Relaxed structures: I41/amd TiO2(112) on P-31m BaSb2O6(10-12)

2 cells of TiO2(112) on 1 of BaSb2O6(10-12), with [1-10] along [1-210]; the film is strained by −0.6% and −0.7% in the plane and +0.9% along its normal. The learned potential PET-MAD placed the film on the substrate, for up to three pairs of terminations. DFT then relaxed up to 6 Å on each side of the interface, with the rest of the substrate held and the rest of the film rigid, and the same atoms of each slab alone.

The interface (8 Ba, 112 O, 16 Sb and 32 Ti atoms), relaxed in r2SCAN+rVV10:
168
Lattice="5.3134 0 0 0 10.8561 0 0 0 51.2" pbc="T T F"
O 3.589 7.866 6.504
O 2.026 0.107 6.738
Sb 2.525 9.164 7.288
O 4.271 1.929 7.531
Ba 2.63 5.605 7.783
O 1.647 2.902 8.101
O 1.196 8.096 8.054
Sb 2.659 1.177 8.366
O 3.315 10.125 8.797
Sb 5.296 2.485 9.137
O 4.701 4.423 9.059
O 1.019 0.794 9.44
O 3.656 1.75 10.024
O 1.655 5.806 10.093
Ba 0.086 9.241 10.143
O 4.281 6.736 10.622
O 0.608 3.155 10.947
Sb 5.306 5.031 10.884
O 2.041 8.22 11.595
Sb 2.66 6.333 11.73
O 3.678 4.64 11.979
Ba 2.657 2.208 12.532
O 1.021 5.542 12.544
O 4.292 9.729 12.52
O 1.636 10.632 13.085
Sb 2.657 8.936 13.345
O 3.271 7.041 13.482
O 4.699 1.275 14.023
Sb 0 10.236 14.159
O 1.021 8.541 14.42
O 1.636 2.774 14.961
Ba 0 6.109 14.973
O 3.678 9.443 14.985
O 4.292 3.677 15.525
Sb 0 1.981 15.786
O 0.615 0.086 15.923
O 2.042 5.176 16.463
Sb 2.657 3.281 16.6
O 3.678 1.585 16.861
O 1.021 2.488 17.425
O 4.292 6.675 17.401
Ba 2.657 10.01 17.413
O 1.636 7.578 17.966
Sb 2.657 5.882 18.227
O 3.271 3.987 18.363
O 4.699 9.077 18.904
Sb 0 7.182 19.041
O 1.021 5.486 19.301
O 1.636 10.576 19.842
Ba 0 3.054 19.854
O 3.678 6.389 19.866
O 4.275 0.623 20.36
Sb 5.306 9.791 20.661
O 0.616 7.896 20.793
O 2.106 2.178 21.402
Sb 2.654 0.26 21.466
O 3.671 9.408 21.744
Ba 2.7 6.929 22.267
O 0.976 10.414 22.265
O 4.308 3.57 22.48
O 1.688 4.505 23.14
Sb 2.681 2.754 23.249
O 3.287 0.858 23.256
O 4.547 5.842 23.899
O 1.022 8.09 23.882
Sb 0.018 4.023 24.135
O 0.99 2.291 24.151
Ba 5.263 10.579 24.628
O 3.807 3.013 24.974
Sb 0.272 6.961 25.15
O 0.758 5.121 25.768
O 4.239 8.081 25.849
O 2.66 10.123 26.235
O 1.607 7.403 26.544
O 1.776 2.006 26.621
O 3.367 4.851 26.622
Ti 3.14 3.139 27.257
Ti 3.05 8.554 27.276
Ti 2.001 5.699 27.435
Ti 2.08 0.468 27.547
O 3.56 1.25 28.134
O 1.895 3.981 28.372
O 3.103 6.839 28.382
O 1.98 9.481 28.513
O 4.574 8.803 28.57
O 4.549 3.352 28.661
O 0.443 6.019 28.665
O 0.648 0.671 28.796
Ti 4.5 7.121 29.65
Ti 4.572 1.68 29.73
Ti 0.474 4.407 29.677
Ti 0.532 9.78 29.674
O 0.507 8.068 30.643
O 4.473 10.784 30.634
O 0.488 2.667 30.703
O 4.49 5.373 30.657
O 3.135 1.973 30.981
O 1.841 4.699 31.047
O 3.184 7.423 31.047
O 1.8 10.136 31.115
Ti 3.197 0.268 32.024
Ti 1.835 2.98 32.023
Ti 3.197 5.696 32.024
Ti 1.835 8.409 32.023
O 1.866 1.269 33.015
O 3.161 3.982 33.013
O 1.866 6.697 33.015
O 3.161 9.41 33.013
O 4.521 0.574 33.392
O 0.503 3.286 33.391
O 4.521 6.002 33.392
O 0.503 8.714 33.391
Ti 0.54 1.572 34.378
Ti 4.491 4.285 34.377
Ti 0.54 7 34.378
Ti 4.491 9.713 34.377
O 4.523 2.574 35.369
O 0.504 5.287 35.367
O 4.523 8.002 35.369
O 0.504 10.715 35.367
O 1.865 1.879 35.747
O 3.159 4.591 35.745
O 1.865 7.307 35.747
O 3.159 10.019 35.745
Ti 1.835 0.162 36.731
Ti 3.197 2.877 36.732
Ti 1.835 5.59 36.731
Ti 3.197 8.305 36.732
O 3.161 1.163 37.721
O 1.866 3.879 37.723
O 3.161 6.591 37.721
O 1.866 9.307 37.723
O 0.503 0.468 38.099
O 4.521 3.184 38.101
O 0.503 5.896 38.099
O 4.521 8.612 38.101
Ti 4.491 1.467 39.085
Ti 0.54 4.182 39.087
Ti 4.491 6.895 39.085
Ti 0.54 9.61 39.087
O 0.538 2.475 40.059
O 4.488 5.189 40.058
O 0.538 7.903 40.059
O 4.488 10.617 40.058
O 3.181 1.83 40.44
O 1.843 4.546 40.444
O 3.181 7.258 40.44
O 1.843 9.974 40.444
Ti 3.117 0.1 41.418
Ti 1.914 2.812 41.419
Ti 3.117 5.528 41.418
Ti 1.914 8.24 41.419
O 1.863 1.154 42.458
O 3.166 3.867 42.458
O 1.863 6.582 42.458
O 3.166 9.295 42.458
O 4.462 0.522 42.705
O 0.567 3.234 42.705
O 4.462 5.95 42.705
O 0.567 8.662 42.705
Ti 0.327 1.363 43.72
Ti 4.7 4.077 43.717
Ti 0.327 6.792 43.72
Ti 4.7 9.505 43.717
O 4.581 2.567 44.707
O 0.445 5.28 44.706
O 4.581 7.995 44.707
O 0.445 10.708 44.706

The strained slab of I41/amd TiO2(112) alone (64 O and 32 Ti atoms), relaxed in r2SCAN+rVV10:
96
Lattice="5.3134 0 0 0 10.8561 0 0 0 32" pbc="T T F"
O 1.948 1.931 6.845
O 3.108 4.644 6.844
O 1.949 7.359 6.844
O 3.108 10.072 6.844
Ti 2.049 0.417 7.824
Ti 3.009 3.131 7.824
Ti 2.049 5.845 7.824
Ti 3.009 8.559 7.824
O 3.22 1.247 8.858
O 1.839 3.961 8.86
O 3.22 6.675 8.859
O 1.839 9.39 8.859
O 0.511 0.611 9.079
O 4.548 3.325 9.078
O 0.511 6.039 9.078
O 4.548 8.753 9.078
Ti 4.571 1.685 10.13
Ti 0.49 4.399 10.133
Ti 4.57 7.113 10.129
Ti 0.49 9.826 10.133
O 0.536 2.658 11.112
O 4.523 5.372 11.112
O 0.536 8.086 11.112
O 4.523 10.8 11.112
O 3.208 2.009 11.492
O 1.851 4.724 11.492
O 3.208 7.437 11.492
O 1.851 10.152 11.492
Ti 3.213 0.296 12.469
Ti 1.85 3.009 12.468
Ti 3.213 5.724 12.469
Ti 1.85 8.437 12.468
O 1.882 1.298 13.46
O 3.177 4.011 13.458
O 1.882 6.726 13.46
O 3.177 9.438 13.458
O 4.537 0.603 13.838
O 0.518 3.315 13.836
O 4.537 6.031 13.838
O 0.518 8.743 13.836
Ti 0.556 1.601 14.823
Ti 4.507 4.314 14.822
Ti 0.556 7.029 14.823
Ti 4.507 9.742 14.822
O 4.539 2.603 15.814
O 0.52 5.315 15.812
O 4.539 8.031 15.814
O 0.52 10.743 15.812
O 1.881 1.908 16.192
O 3.175 4.62 16.19
O 1.881 7.336 16.192
O 3.175 10.048 16.19
Ti 1.85 0.191 17.176
Ti 3.213 2.906 17.178
Ti 1.85 5.619 17.176
Ti 3.213 8.334 17.178
O 3.177 1.192 18.166
O 1.882 3.907 18.168
O 3.177 6.62 18.166
O 1.882 9.335 18.168
O 0.518 0.496 18.544
O 4.537 3.212 18.546
O 0.518 5.924 18.544
O 4.537 8.64 18.546
Ti 4.507 1.495 19.53
Ti 0.556 4.211 19.532
Ti 4.507 6.923 19.53
Ti 0.556 9.639 19.532
O 0.554 2.504 20.504
O 4.504 5.218 20.503
O 0.554 7.932 20.504
O 4.504 10.646 20.503
O 3.196 1.858 20.885
O 1.858 4.575 20.89
O 3.196 7.286 20.885
O 1.858 10.003 20.89
Ti 3.133 0.128 21.864
Ti 1.93 2.84 21.864
Ti 3.133 5.556 21.864
Ti 1.93 8.268 21.864
O 1.879 1.183 22.904
O 3.181 3.896 22.904
O 1.879 6.611 22.904
O 3.181 9.324 22.904
O 4.478 0.55 23.15
O 0.583 3.263 23.15
O 4.478 5.978 23.15
O 0.583 8.691 23.15
Ti 0.343 1.392 24.165
Ti 4.716 4.106 24.162
Ti 0.343 6.82 24.165
Ti 4.716 9.534 24.162
O 4.596 2.596 25.152
O 0.461 5.309 25.151
O 4.596 8.024 25.152
O 0.461 10.736 25.151
